Relaxed structures: P-62m TaN(10-10) on Pnma CaZrO3(100)

6 cells of TaN(10-10) on 2 of CaZrO3(100), with [0001] along [001]; the film is strained by +2.7% and −4.1% in the plane and +0.0% along its normal. The learned potential PET-MAD placed the film on the substrate, for up to three pairs of terminations. DFT then relaxed up to 6 Å on each side of the interface, with the rest of the substrate held and the rest of the film rigid, and the same atoms of each slab alone.

The interface (28 Ca, 54 N, 84 O, 54 Ta and 28 Zr atoms), relaxed in r2SCAN+rVV10:
248
Lattice="5.572 0 0 0 15.9971 0 0 0 46.08" pbc="T T F"
O 3.696 3.867 6.747
O 3.696 11.866 6.747
O 3.696 0.136 6.753
O 3.696 8.135 6.753
O 0.54 2.001 7.243
O 0.54 9.999 7.243
Ca 2.909 6.001 7.426
Ca 2.909 13.999 7.426
Zr 5.404 0.099 7.665
Ca 2.717 2.005 7.704
Zr 5.404 3.903 7.662
O 5.246 6 7.706
Zr 5.404 8.098 7.665
Ca 2.717 10.004 7.704
Zr 5.404 11.901 7.662
O 5.246 13.998 7.706
O 1.7 4.42 8.729
O 1.697 7.573 8.733
O 1.7 12.419 8.729
O 1.697 15.572 8.733
O 4.57 0.414 9.429
O 4.569 3.583 9.425
O 4.57 8.413 9.429
O 4.569 11.582 9.425
O 2.192 2 10.193
Ca 0.105 6 10.152
O 2.192 9.998 10.193
Ca 0.105 13.998 10.152
Zr 2.747 0.003 10.447
Zr 2.748 3.997 10.447
Zr 2.747 8.002 10.447
Zr 2.748 11.995 10.447
O 3.389 5.998 10.642
O 3.389 13.997 10.642
Ca 5.497 2.001 10.837
Ca 5.497 9.999 10.837
O 1.116 4.466 11.637
O 1.117 7.531 11.639
O 1.116 12.465 11.637
O 1.117 15.529 11.639
O 3.882 0.454 12.203
O 3.882 3.545 12.203
O 3.882 8.453 12.203
O 3.882 11.544 12.203
O 0.597 2 13.115
Ca 2.711 5.999 13.052
O 0.597 9.998 13.115
Ca 2.711 13.998 13.052
Zr 0 0 13.354
Zr 0 3.999 13.354
Zr 0 7.999 13.354
Zr 0 11.998 13.354
O 4.975 5.999 13.593
O 4.975 13.998 13.593
Ca 2.861 2 13.656
Ca 2.861 9.998 13.656
O 1.69 4.454 14.504
O 1.69 7.544 14.504
O 1.69 12.452 14.504
O 1.69 15.543 14.504
O 4.475 0.454 15.086
O 4.475 3.545 15.086
O 4.475 8.453 15.086
O 4.475 11.544 15.086
Ca 0.075 5.999 15.935
Ca 0.075 13.998 15.935
O 2.189 2 15.998
O 2.189 9.998 15.998
Zr 2.786 0 16.236
Zr 2.786 3.999 16.236
Zr 2.786 7.999 16.236
Zr 2.786 11.998 16.236
Ca 5.497 2 16.538
O 3.383 5.999 16.475
Ca 5.497 9.998 16.538
O 3.383 13.998 16.475
O 1.096 4.454 17.387
O 1.096 7.544 17.387
O 1.096 12.452 17.387
O 1.096 15.543 17.387
O 3.882 0.454 17.968
O 3.882 3.545 17.968
O 3.882 8.453 17.968
O 3.882 11.544 17.968
Ca 2.711 5.999 18.817
Ca 2.711 13.998 18.817
O 0.597 2 18.88
O 0.597 9.998 18.88
Zr 0 0 19.119
Zr 0 3.999 19.119
Zr 0 7.999 19.119
Zr 0 11.998 19.119
Ca 2.861 2 19.421
O 4.975 5.999 19.358
Ca 2.861 9.998 19.421
O 4.975 13.998 19.358
O 1.69 4.454 20.27
O 1.69 7.544 20.27
O 1.69 12.452 20.27
O 1.69 15.543 20.27
O 4.431 3.497 20.805
O 4.43 8.46 20.809
O 4.46 11.531 20.841
O 4.51 0.406 20.909
Ca 0.059 14.049 21.619
Ca 0.108 5.999 21.68
O 2.207 10.014 21.728
O 2.242 1.94 21.822
Zr 2.818 4.05 22.036
Zr 2.783 11.958 21.963
Zr 2.805 15.984 21.991
Zr 2.813 7.979 22.071
O 3.372 13.982 22.116
O 3.4 5.997 22.201
Ca 5.541 9.92 22.19
Ca 5.546 2.063 22.278
O 1.004 4.232 22.998
O 0.984 7.707 22.972
O 0.934 12.464 22.995
O 1.07 15.444 23.264
O 3.937 3.4 23.688
O 3.915 8.646 23.704
O 3.732 11.748 23.827
O 3.845 0.158 23.897
Ca 2.751 14.033 24.37
O 0.531 1.823 24.592
O 0.504 10.129 24.563
Zr 5.563 8.028 24.746
Zr 0.025 12.033 24.703
Zr 0.002 4.036 24.805
O 5.112 5.998 24.879
Ca 2.81 1.908 24.99
Zr 0.086 15.941 24.995
Ca 2.723 10.306 25.422
O 1.714 12.558 25.606
O 4.65 13.904 25.636
O 1.866 8.098 25.749
O 1.796 3.886 25.81
Ca 2.91 5.901 25.766
O 1.535 15.011 26.047
N 4.38 0.988 27.511
Ta 1.612 13.495 27.456
N 1.601 1.21 27.627
Ta 1.558 3.159 27.644
N 4.384 11.563 27.58
Ta 4.394 13.512 27.558
Ta 4.424 2.955 27.741
N 4.316 6.267 27.742
Ta 1.547 8.173 27.677
N 1.589 11.477 27.716
N 1.574 6.208 27.757
Ta 4.387 8.197 27.79
Ta 0.202 0.474 28.986
Ta 2.973 0.468 28.989
Ta 0.2 11.067 29.085
Ta 2.974 11.057 29.081
Ta 0.162 5.741 29.153
Ta 2.958 5.742 29.2
N 1.59 14.801 29.181
N 4.374 14.775 29.226
N 1.573 4.127 29.441
N 4.355 4.114 29.43
N 1.576 9.423 29.377
N 4.366 9.446 29.4
N 1.575 1.438 30.349
N 4.363 1.421 30.334
N 4.368 12.149 30.333
N 1.556 6.796 30.433
N 4.353 6.796 30.441
N 1.583 12.134 30.355
Ta 0.193 13.766 30.527
Ta 2.972 13.764 30.526
Ta 0.176 3.043 30.625
Ta 2.967 3.038 30.631
Ta 0.177 8.409 30.64
Ta 2.962 8.409 30.645
Ta 1.575 0.395 32.101
Ta 4.362 0.392 32.1
N 1.571 3.646 32.127
N 4.36 3.644 32.127
Ta 1.569 5.715 32.145
Ta 4.356 5.714 32.149
N 1.572 9.023 32.132
N 4.359 9.027 32.134
Ta 1.577 11.088 32.11
Ta 4.361 11.092 32.102
N 1.578 14.332 32.077
N 4.364 14.331 32.078
Ta 0.181 3.083 33.618
Ta 2.967 3.083 33.618
Ta 0.181 8.416 33.618
Ta 2.967 8.416 33.618
Ta 0.181 13.748 33.618
Ta 2.967 13.748 33.618
N 1.574 1.458 33.872
N 4.36 1.458 33.872
N 1.574 6.791 33.872
N 4.36 6.791 33.872
N 1.574 12.123 33.872
N 4.36 12.123 33.872
N 1.575 4.125 34.861
N 4.361 4.125 34.861
N 1.575 9.457 34.861
N 4.361 9.457 34.861
N 1.575 14.79 34.861
N 4.361 14.79 34.861
Ta 0.181 0.408 35.119
Ta 2.967 0.408 35.119
Ta 0.181 5.74 35.119
Ta 2.967 5.74 35.119
Ta 0.181 11.073 35.119
Ta 2.967 11.073 35.119
N 1.574 0.996 36.635
N 4.36 0.996 36.635
Ta 1.575 3.063 36.601
Ta 4.361 3.063 36.601
N 1.574 6.329 36.635
N 4.36 6.329 36.635
Ta 1.575 8.395 36.601
Ta 4.361 8.395 36.601
N 1.574 11.661 36.635
N 4.36 11.661 36.635
Ta 1.575 13.727 36.601
Ta 4.361 13.727 36.601
Ta 0.184 0.359 38.126
Ta 2.97 0.359 38.126
Ta 0.184 5.692 38.126
Ta 2.97 5.692 38.126
Ta 0.184 11.024 38.126
Ta 2.97 11.024 38.126
N 1.575 4.081 38.459
N 4.361 4.081 38.459
N 1.575 9.413 38.459
N 4.361 9.413 38.459
N 1.575 14.746 38.459
N 4.361 14.746 38.459
N 1.576 1.359 39.399
N 4.362 1.359 39.399
Ta 0.18 2.856 39.425
Ta 2.966 2.856 39.425
N 1.576 6.691 39.399
N 4.362 6.691 39.399
Ta 0.18 8.188 39.425
Ta 2.966 8.188 39.425
N 1.576 12.023 39.399
N 4.362 12.023 39.399
Ta 0.18 13.52 39.425
Ta 2.966 13.52 39.425

The strained slab of P-62m TaN(10-10) alone (54 N and 54 Ta atoms), relaxed in r2SCAN+rVV10:
108
Lattice="5.572 0 0 0 15.9971 0 0 0 25.6" pbc="T T F"
Ta 1.581 2.899 6.907
Ta 4.367 2.899 6.907
Ta 1.581 8.232 6.907
Ta 4.367 8.232 6.907
Ta 1.581 13.564 6.907
Ta 4.367 13.564 6.907
N 1.58 0.987 6.988
N 4.366 0.987 6.988
N 1.58 6.319 6.988
N 4.366 6.319 6.988
N 1.58 11.652 6.988
N 4.366 11.652 6.988
Ta 0.187 0.384 8.369
Ta 2.973 0.384 8.369
Ta 0.187 5.717 8.369
Ta 2.973 5.717 8.369
Ta 0.187 11.049 8.369
Ta 2.973 11.049 8.369
N 1.58 4.043 8.595
N 4.366 4.043 8.595
N 1.58 9.376 8.595
N 4.366 9.376 8.595
N 1.58 14.708 8.595
N 4.366 14.708 8.595
N 1.58 1.405 9.671
N 4.366 1.405 9.671
N 1.58 6.737 9.671
N 4.366 6.737 9.671
N 1.58 12.07 9.671
N 4.366 12.07 9.671
Ta 0.187 3.023 9.882
Ta 2.973 3.023 9.882
Ta 0.187 8.355 9.882
Ta 2.973 8.355 9.882
Ta 0.187 13.687 9.882
Ta 2.973 13.687 9.882
Ta 1.58 0.353 11.403
Ta 4.366 0.353 11.403
N 1.58 3.62 11.391
N 4.366 3.62 11.391
Ta 1.58 5.685 11.403
Ta 4.366 5.685 11.403
N 1.58 8.952 11.391
N 4.366 8.952 11.391
Ta 1.58 11.018 11.403
Ta 4.366 11.018 11.403
N 1.58 14.284 11.391
N 4.366 14.284 11.391
Ta 0.187 3.036 12.899
Ta 2.973 3.036 12.899
Ta 0.187 8.368 12.899
Ta 2.973 8.368 12.899
Ta 0.187 13.7 12.899
Ta 2.973 13.7 12.899
N 1.58 1.411 13.153
N 4.366 1.411 13.153
N 1.58 6.743 13.153
N 4.366 6.743 13.153
N 1.58 12.075 13.153
N 4.366 12.075 13.153
N 1.581 4.077 14.141
N 4.367 4.077 14.141
N 1.581 9.409 14.141
N 4.367 9.409 14.141
N 1.581 14.742 14.141
N 4.367 14.742 14.141
Ta 0.187 0.36 14.399
Ta 2.973 0.36 14.399
Ta 0.187 5.693 14.399
Ta 2.973 5.693 14.399
Ta 0.187 11.025 14.399
Ta 2.973 11.025 14.399
N 1.58 0.948 15.915
N 4.366 0.948 15.915
Ta 1.581 3.015 15.881
Ta 4.367 3.015 15.881
N 1.58 6.281 15.915
N 4.366 6.281 15.915
Ta 1.581 8.347 15.881
Ta 4.367 8.347 15.881
N 1.58 11.613 15.915
N 4.366 11.613 15.915
Ta 1.581 13.68 15.881
Ta 4.367 13.68 15.881
Ta 0.19 0.312 17.406
Ta 2.975 0.312 17.406
Ta 0.19 5.644 17.406
Ta 2.975 5.644 17.406
Ta 0.19 10.976 17.406
Ta 2.975 10.976 17.406
N 1.581 4.033 17.739
N 4.367 4.033 17.739
N 1.581 9.365 17.739
N 4.367 9.365 17.739
N 1.581 14.698 17.739
N 4.367 14.698 17.739
N 1.582 1.311 18.679
N 4.368 1.311 18.679
Ta 0.186 2.808 18.705
Ta 2.972 2.808 18.705
N 1.582 6.643 18.679
N 4.368 6.643 18.679
Ta 0.186 8.14 18.705
Ta 2.972 8.14 18.705
N 1.582 11.975 18.679
N 4.368 11.975 18.679
Ta 0.186 13.472 18.705
Ta 2.972 13.472 18.705

The interface (28 Ca, 54 N, 84 O, 54 Ta and 28 Zr atoms), relaxed in r2SCAN+rVV10:
248
Lattice="5.572 0 0 0 15.9971 0 0 0 46.08" pbc="T T F"
O 3.696 0.136 6.728
O 3.696 3.867 6.722
O 3.696 8.135 6.728
O 3.696 11.866 6.722
O 0.54 2.001 7.218
O 0.54 9.999 7.218
Ca 2.909 6.001 7.402
Ca 2.909 13.999 7.402
Zr 5.404 0.099 7.64
Zr 5.404 3.903 7.637
Zr 5.404 8.098 7.64
Zr 5.404 11.901 7.637
Ca 2.717 2.005 7.679
O 5.246 6 7.682
Ca 2.717 10.004 7.679
O 5.246 13.998 7.682
O 1.7 4.42 8.705
O 1.697 7.573 8.709
O 1.7 12.419 8.705
O 1.697 15.572 8.709
O 4.57 0.414 9.404
O 4.569 3.583 9.4
O 4.57 8.413 9.404
O 4.569 11.582 9.4
Ca 0.105 6 10.127
Ca 0.105 13.998 10.127
O 2.192 2 10.168
O 2.192 9.998 10.168
Zr 2.747 0.003 10.422
Zr 2.748 3.997 10.422
Zr 2.747 8.002 10.422
Zr 2.748 11.995 10.422
O 3.389 5.998 10.617
O 3.389 13.997 10.617
Ca 5.497 2.001 10.813
Ca 5.497 9.999 10.813
O 1.116 4.466 11.612
O 1.117 7.531 11.614
O 1.116 12.465 11.612
O 1.117 15.529 11.614
O 3.882 0.454 12.178
O 3.882 3.545 12.178
O 3.882 8.453 12.178
O 3.882 11.544 12.178
Ca 2.711 5.999 13.027
Ca 2.711 13.998 13.027
O 0.597 2 13.09
O 0.597 9.998 13.09
Zr 0 0 13.329
Zr 0 3.999 13.329
Zr 0 7.999 13.329
Zr 0 11.998 13.329
Ca 2.861 2 13.631
O 4.975 5.999 13.568
Ca 2.861 9.998 13.631
O 4.975 13.998 13.568
O 1.69 4.454 14.48
O 1.69 7.544 14.48
O 1.69 12.452 14.48
O 1.69 15.543 14.48
O 4.475 0.454 15.061
O 4.475 3.545 15.061
O 4.475 8.453 15.061
O 4.475 11.544 15.061
Ca 0.075 5.999 15.91
Ca 0.075 13.998 15.91
O 2.189 2 15.973
O 2.189 9.998 15.973
Zr 2.786 0 16.212
Zr 2.786 3.999 16.212
Zr 2.786 7.999 16.212
Zr 2.786 11.998 16.212
Ca 5.497 2 16.514
O 3.383 5.999 16.451
Ca 5.497 9.998 16.514
O 3.383 13.998 16.451
O 1.096 4.454 17.363
O 1.096 7.544 17.363
O 1.096 12.452 17.363
O 1.096 15.543 17.363
O 3.882 0.454 17.944
O 3.882 3.545 17.944
O 3.882 8.453 17.944
O 3.882 11.544 17.944
Ca 2.711 5.999 18.793
Ca 2.711 13.998 18.793
O 0.597 2 18.856
O 0.597 9.998 18.856
Zr 0 0 19.095
Zr 0 3.999 19.095
Zr 0 7.999 19.095
Zr 0 11.998 19.095
O 4.975 5.999 19.333
O 4.975 13.998 19.333
Ca 2.861 2 19.396
Ca 2.861 9.998 19.396
O 1.69 4.454 20.245
O 1.69 7.544 20.245
O 1.69 12.452 20.245
O 1.69 15.543 20.245
O 4.44 3.509 20.776
O 4.41 8.47 20.768
O 4.471 11.545 20.825
O 4.516 0.428 20.876
Ca 0.077 14.014 21.595
Ca 0.091 5.988 21.694
O 2.197 10.029 21.723
O 2.261 1.944 21.857
Zr 2.793 11.97 21.95
Zr 2.813 4.073 22.004
Zr 2.777 7.982 22.027
Zr 2.828 15.972 21.955
O 3.397 13.985 22.103
O 3.394 6.012 22.199
Ca 5.518 9.905 22.186
Ca 5.554 2.11 22.258
O 0.946 7.722 22.943
O 0.984 12.493 23.033
O 1.069 4.251 23.055
O 1.093 15.431 23.209
O 3.997 3.451 23.617
O 3.873 8.637 23.655
O 3.774 11.746 23.795
O 3.845 0.161 23.859
Ca 2.784 14.02 24.397
O 0.493 10.113 24.518
O 0.518 1.827 24.596
Zr 0.061 12.033 24.741
Ca 2.797 1.983 24.785
Zr 5.52 8.016 24.771
Zr 5.55 4.012 24.881
O 5.083 5.982 24.904
Zr 0.112 15.901 24.899
Ca 2.731 10.107 25.117
Ca 2.853 5.933 25.504
O 1.802 7.938 25.645
O 4.729 13.916 25.597
O 1.739 12.55 25.662
O 1.85 3.899 25.86
O 1.562 15.133 26.06
Ta 1.627 13.574 27.435
Ta 1.529 2.974 27.585
Ta 1.573 8.246 27.61
Ta 4.368 13.537 27.595
N 2.958 1.392 27.706
Ta 4.394 2.906 27.696
Ta 4.414 8.189 27.748
N 0.185 1.374 27.783
N 3.034 6.645 27.793
N 0.181 12.014 27.772
N 0.208 6.671 27.86
N 3.028 12.026 27.851
N 0.215 14.72 28.64
N 2.96 4.053 28.729
N 2.967 14.72 28.65
N 0.22 4.052 28.792
N 0.211 9.393 28.785
N 2.98 9.388 28.77
Ta 1.591 0.317 28.992
Ta 4.362 0.306 28.987
Ta 1.593 10.978 29.026
Ta 4.383 5.608 29.057
Ta 1.6 5.673 29.076
Ta 4.383 10.975 29.063
N 0.192 0.893 30.506
N 2.978 0.9 30.502
Ta 0.2 2.972 30.537
Ta 2.97 2.977 30.512
Ta 0.202 8.321 30.55
Ta 2.979 8.324 30.542
N 0.201 11.601 30.529
N 2.983 11.596 30.538
Ta 0.198 13.672 30.451
Ta 2.978 13.665 30.465
N 0.201 6.244 30.562
N 2.992 6.248 30.55
Ta 1.588 0.31 32.015
Ta 4.373 0.306 32.017
Ta 1.593 5.641 32.047
Ta 4.377 5.642 32.042
Ta 1.59 10.99 32.034
Ta 4.378 10.986 32.033
N 0.196 4.026 32.294
N 2.983 4.024 32.283
N 0.198 9.374 32.297
N 2.983 9.375 32.296
N 0.194 14.684 32.253
N 2.982 14.684 32.257
N 0.197 1.359 33.272
N 2.983 1.359 33.272
N 0.197 6.692 33.272
N 2.983 6.692 33.272
N 0.197 12.024 33.272
N 2.983 12.024 33.272
Ta 1.589 2.984 33.525
Ta 4.375 2.984 33.525
Ta 1.589 8.316 33.525
Ta 4.375 8.316 33.525
Ta 1.589 13.649 33.525
Ta 4.375 13.649 33.525
Ta 0.198 0.291 35.013
Ta 2.984 0.291 35.013
N 0.197 3.576 35.038
N 2.982 3.576 35.038
Ta 0.198 5.624 35.013
Ta 2.984 5.624 35.013
N 0.197 8.908 35.038
N 2.982 8.908 35.038
Ta 0.198 10.956 35.013
Ta 2.984 10.956 35.013
N 0.197 14.24 35.038
N 2.982 14.24 35.038
Ta 1.59 2.971 36.536
Ta 4.376 2.971 36.536
Ta 1.59 8.304 36.536
Ta 4.376 8.304 36.536
Ta 1.59 13.636 36.536
Ta 4.376 13.636 36.536
N 0.197 1.346 36.742
N 2.983 1.346 36.742
N 0.197 6.678 36.742
N 2.983 6.678 36.742
N 0.197 12.01 36.742
N 2.983 12.01 36.742
N 0.199 3.995 37.841
N 2.985 3.995 37.841
N 0.199 9.328 37.841
N 2.985 9.328 37.841
N 0.199 14.66 37.841
N 2.985 14.66 37.841
Ta 1.591 0.338 38.054
Ta 4.377 0.338 38.054
Ta 1.591 5.67 38.054
Ta 4.377 5.67 38.054
Ta 1.591 11.003 38.054
Ta 4.377 11.003 38.054
N 0.196 0.974 39.44
N 2.982 0.974 39.44
N 0.196 6.306 39.44
N 2.982 6.306 39.44
N 0.196 11.639 39.44
N 2.982 11.639 39.44
Ta 0.206 2.864 39.529
Ta 2.992 2.864 39.529
Ta 0.206 8.196 39.529
Ta 2.992 8.196 39.529
Ta 0.206 13.529 39.529
Ta 2.992 13.529 39.529

The strained slab of P-62m TaN(10-10) alone (54 N and 54 Ta atoms), relaxed in r2SCAN+rVV10:
108
Lattice="5.572 0 0 0 15.9971 0 0 0 25.6" pbc="T T F"
Ta 1.542 2.696 6.856
Ta 4.328 2.696 6.856
Ta 1.542 8.028 6.856
Ta 4.328 8.028 6.856
Ta 1.542 13.361 6.856
Ta 4.328 13.361 6.856
N 0.15 1.194 6.989
N 2.936 1.194 6.989
N 0.15 6.526 6.989
N 2.936 6.526 6.989
N 0.15 11.859 6.989
N 2.936 11.859 6.989
N 0.149 3.903 7.873
N 2.935 3.903 7.873
N 0.149 9.236 7.873
N 2.935 9.236 7.873
N 0.149 14.568 7.873
N 2.935 14.568 7.873
Ta 1.543 0.143 8.212
Ta 4.329 0.143 8.212
Ta 1.543 5.475 8.212
Ta 4.329 5.475 8.212
Ta 1.543 10.807 8.212
Ta 4.329 10.807 8.212
N 0.15 0.766 9.71
N 2.935 0.766 9.71
Ta 0.149 2.836 9.683
Ta 2.935 2.836 9.683
N 0.15 6.098 9.71
N 2.935 6.098 9.71
Ta 0.149 8.168 9.683
Ta 2.935 8.168 9.683
N 0.15 11.431 9.71
N 2.935 11.431 9.71
Ta 0.149 13.5 9.683
Ta 2.935 13.5 9.683
Ta 1.542 0.157 11.21
Ta 4.329 0.157 11.21
Ta 1.542 5.49 11.21
Ta 4.329 5.49 11.21
Ta 1.542 10.822 11.21
Ta 4.329 10.822 11.21
N 0.149 3.871 11.454
N 2.935 3.871 11.454
N 0.149 9.203 11.454
N 2.935 9.203 11.454
N 0.149 14.535 11.454
N 2.935 14.535 11.454
N 0.15 1.202 12.449
N 2.935 1.202 12.449
N 0.15 6.534 12.449
N 2.935 6.534 12.449
N 0.15 11.867 12.449
N 2.935 11.867 12.449
Ta 1.542 2.826 12.703
Ta 4.328 2.826 12.703
Ta 1.542 8.159 12.703
Ta 4.328 8.159 12.703
Ta 1.542 13.491 12.703
Ta 4.328 13.491 12.703
Ta 0.151 0.134 14.19
Ta 2.937 0.134 14.19
N 0.149 3.418 14.215
N 2.935 3.418 14.215
Ta 0.151 5.466 14.19
Ta 2.937 5.466 14.19
N 0.149 8.751 14.215
N 2.935 8.751 14.215
Ta 0.151 10.799 14.19
Ta 2.937 10.799 14.19
N 0.149 14.083 14.215
N 2.935 14.083 14.215
Ta 1.543 2.814 15.713
Ta 4.329 2.814 15.713
Ta 1.543 8.146 15.713
Ta 4.329 8.146 15.713
Ta 1.543 13.479 15.713
Ta 4.329 13.479 15.713
N 0.15 1.188 15.92
N 2.936 1.188 15.92
N 0.15 6.521 15.92
N 2.936 6.521 15.92
N 0.15 11.853 15.92
N 2.936 11.853 15.92
N 0.152 3.838 17.019
N 2.938 3.838 17.019
N 0.152 9.17 17.019
N 2.938 9.17 17.019
N 0.152 14.503 17.019
N 2.938 14.503 17.019
Ta 1.544 0.181 17.231
Ta 4.33 0.181 17.231
Ta 1.544 5.513 17.231
Ta 4.33 5.513 17.231
Ta 1.544 10.846 17.231
Ta 4.33 10.846 17.231
N 0.149 0.816 18.617
N 2.935 0.816 18.617
N 0.149 6.149 18.617
N 2.935 6.149 18.617
N 0.149 11.481 18.617
N 2.935 11.481 18.617
Ta 0.158 2.706 18.707
Ta 2.944 2.706 18.707
Ta 0.158 8.039 18.707
Ta 2.944 8.039 18.707
Ta 0.158 13.371 18.707
Ta 2.944 13.371 18.707

The interface (28 Ca, 54 N, 84 O, 54 Ta and 28 Zr atoms), relaxed in r2SCAN+rVV10:
248
Lattice="5.572 0 0 0 15.9971 0 0 0 46.08" pbc="T T F"
O 3.696 0.136 6.617
O 3.696 3.867 6.612
O 3.696 8.135 6.617
O 3.696 11.866 6.612
O 0.54 2.001 7.107
O 0.54 9.999 7.107
Ca 2.909 6.001 7.291
Ca 2.909 13.999 7.291
Zr 5.404 0.099 7.53
Zr 5.404 3.903 7.526
Zr 5.404 8.098 7.53
Zr 5.404 11.901 7.526
Ca 2.717 2.005 7.568
O 5.246 6 7.571
Ca 2.717 10.004 7.568
O 5.246 13.998 7.571
O 1.7 4.42 8.594
O 1.697 7.573 8.598
O 1.7 12.419 8.594
O 1.697 15.572 8.598
O 4.57 0.414 9.294
O 4.569 3.583 9.29
O 4.57 8.413 9.294
O 4.569 11.582 9.29
Ca 0.105 6 10.017
Ca 0.105 13.998 10.017
O 2.192 2 10.057
O 2.192 9.998 10.057
Zr 2.747 0.003 10.311
Zr 2.748 3.997 10.312
Zr 2.747 8.002 10.311
Zr 2.748 11.995 10.312
O 3.389 5.998 10.507
O 3.389 13.997 10.507
Ca 5.497 2.001 10.702
Ca 5.497 9.999 10.702
O 1.116 4.466 11.501
O 1.117 7.531 11.503
O 1.116 12.465 11.501
O 1.117 15.529 11.503
O 3.882 0.454 12.068
O 3.882 3.545 12.068
O 3.882 8.453 12.068
O 3.882 11.544 12.068
Ca 2.711 5.999 12.916
Ca 2.711 13.998 12.916
O 0.597 2 12.979
O 0.597 9.998 12.979
Zr 0 0 13.218
Zr 0 3.999 13.218
Zr 0 7.999 13.218
Zr 0 11.998 13.218
Ca 2.861 2 13.52
O 4.975 5.999 13.457
Ca 2.861 9.998 13.52
O 4.975 13.998 13.457
O 1.69 4.454 14.369
O 1.69 7.544 14.369
O 1.69 12.452 14.369
O 1.69 15.543 14.369
O 4.475 0.454 14.95
O 4.475 3.545 14.95
O 4.475 8.453 14.95
O 4.475 11.544 14.95
Ca 0.075 5.999 15.799
Ca 0.075 13.998 15.799
O 2.189 2 15.862
O 2.189 9.998 15.862
Zr 2.786 0 16.101
Zr 2.786 3.999 16.101
Zr 2.786 7.999 16.101
Zr 2.786 11.998 16.101
O 3.383 5.999 16.34
O 3.383 13.998 16.34
Ca 5.497 2 16.403
Ca 5.497 9.998 16.403
O 1.096 4.454 17.252
O 1.096 7.544 17.252
O 1.096 12.452 17.252
O 1.096 15.543 17.252
O 3.882 0.454 17.833
O 3.882 3.545 17.833
O 3.882 8.453 17.833
O 3.882 11.544 17.833
O 0.597 2 18.745
Ca 2.711 5.999 18.682
O 0.597 9.998 18.745
Ca 2.711 13.998 18.682
Zr 0 0 18.984
Zr 0 3.999 18.984
Zr 0 7.999 18.984
Zr 0 11.998 18.984
O 4.975 5.999 19.223
O 4.975 13.998 19.223
Ca 2.861 2 19.286
Ca 2.861 9.998 19.286
O 1.69 4.454 20.135
O 1.69 7.544 20.135
O 1.69 12.452 20.135
O 1.69 15.543 20.135
O 4.37 11.56 20.644
O 4.477 0.394 20.748
O 4.511 3.442 20.693
O 4.489 8.509 20.683
Ca 0 14.051 21.547
O 2.146 9.967 21.596
Ca 0.168 5.975 21.698
O 2.262 1.99 21.806
Zr 2.899 4.069 21.815
Zr 2.844 8.018 21.844
Zr 2.688 11.974 21.872
Zr 2.749 15.949 21.854
O 3.476 6 21.972
Ca 5.446 10.142 22.07
O 3.322 13.975 22.073
Ca 5.505 1.864 22.24
O 0.84 12.368 22.791
O 1.339 7.409 23.119
O 1.086 15.598 23.123
O 1.414 4.373 23.24
O 4.136 3.542 23.486
O 4.029 8.529 23.488
O 3.789 11.516 23.555
O 3.873 0.229 23.717
Ca 2.635 14.253 24.323
Ca 2.664 2.035 24.394
O 0.527 10.057 24.379
O 0.456 1.909 24.505
O 5.058 5.993 24.526
Zr 0.053 8.073 24.555
Ca 2.765 5.992 24.687
Zr 5.477 11.987 24.666
Zr 0.039 4.059 24.77
Zr 5.478 0.031 25.117
Ca 2.646 10.353 25.217
O 1.682 12.577 25.229
O 4.541 13.832 25.441
O 2.214 8.233 25.787
O 2.106 3.639 25.937
O 1.278 14.922 26.048
N 2.577 1.14 26.956
N 5.275 1.059 27.038
N 5.418 11.711 26.954
N 2.589 6.214 27.152
N 5.336 6.296 27.208
N 2.702 11.669 27.21
Ta 1.301 13.221 27.176
Ta 1.106 2.551 27.301
Ta 3.911 2.598 27.332
Ta 3.996 13.172 27.317
Ta 1.133 7.719 27.405
Ta 3.939 7.733 27.359
Ta 2.567 0.024 28.667
Ta 5.372 10.634 28.694
N 2.58 13.936 28.733
N 5.401 13.916 28.71
Ta 5.318 15.976 28.749
N 2.511 3.243 28.788
N 5.328 3.197 28.798
Ta 2.545 5.278 28.844
Ta 5.323 5.254 28.848
N 2.555 8.541 28.791
N 5.333 8.565 28.792
Ta 2.583 10.597 28.816
Ta 1.148 2.639 30.3
Ta 3.929 2.642 30.293
Ta 1.156 8.001 30.311
Ta 3.945 8.002 30.303
Ta 1.179 13.341 30.257
Ta 3.972 13.338 30.265
N 2.554 1.01 30.493
N 5.328 1.013 30.523
N 2.568 11.719 30.536
N 5.356 11.701 30.482
N 2.553 6.384 30.581
N 5.332 6.375 30.575
N 2.546 3.704 31.534
N 5.331 3.698 31.535
N 2.556 9.062 31.54
N 5.339 9.057 31.541
N 2.564 14.371 31.522
N 5.351 14.37 31.52
Ta 1.156 5.323 31.788
Ta 3.943 5.32 31.791
Ta 1.162 10.674 31.769
Ta 3.955 10.675 31.768
Ta 1.163 15.982 31.768
Ta 3.946 15.983 31.77
N 2.554 0.595 33.284
N 5.34 0.595 33.284
Ta 2.556 2.642 33.281
Ta 5.342 2.642 33.281
N 2.554 5.927 33.284
N 5.34 5.927 33.284
Ta 2.556 7.975 33.281
Ta 5.342 7.975 33.281
N 2.554 11.259 33.284
N 5.34 11.259 33.284
Ta 2.556 13.307 33.281
Ta 5.342 13.307 33.281
Ta 1.161 5.327 34.792
Ta 3.947 5.327 34.792
Ta 1.161 10.66 34.792
Ta 3.947 10.66 34.792
Ta 1.161 15.992 34.792
Ta 3.947 15.992 34.792
N 2.554 3.707 35.023
N 5.34 3.707 35.023
N 2.554 9.04 35.023
N 5.34 9.04 35.023
N 2.554 14.372 35.023
N 5.34 14.372 35.023
N 2.555 1.035 36.051
N 5.341 1.035 36.051
N 2.555 6.367 36.051
N 5.341 6.367 36.051
N 2.555 11.7 36.051
N 5.341 11.7 36.051
Ta 1.161 2.657 36.26
Ta 3.947 2.657 36.26
Ta 1.161 7.989 36.26
Ta 3.947 7.989 36.26
Ta 1.161 13.321 36.26
Ta 3.947 13.321 36.26
N 2.554 3.229 37.795
N 5.34 3.229 37.795
Ta 2.556 5.28 37.808
Ta 5.342 5.28 37.808
N 2.554 8.561 37.795
N 5.34 8.561 37.795
Ta 2.556 10.612 37.808
Ta 5.342 10.612 37.808
N 2.554 13.893 37.795
N 5.34 13.893 37.795
Ta 2.556 15.945 37.808
Ta 5.342 15.945 37.808
Ta 1.162 2.394 39.148
Ta 3.948 2.394 39.148
Ta 1.162 7.726 39.148
Ta 3.948 7.726 39.148
Ta 1.162 13.059 39.148
Ta 3.948 13.059 39.148
N 2.556 1.009 39.456
N 5.342 1.009 39.456
N 2.556 6.341 39.456
N 5.342 6.341 39.456
N 2.556 11.674 39.456
N 5.342 11.674 39.456
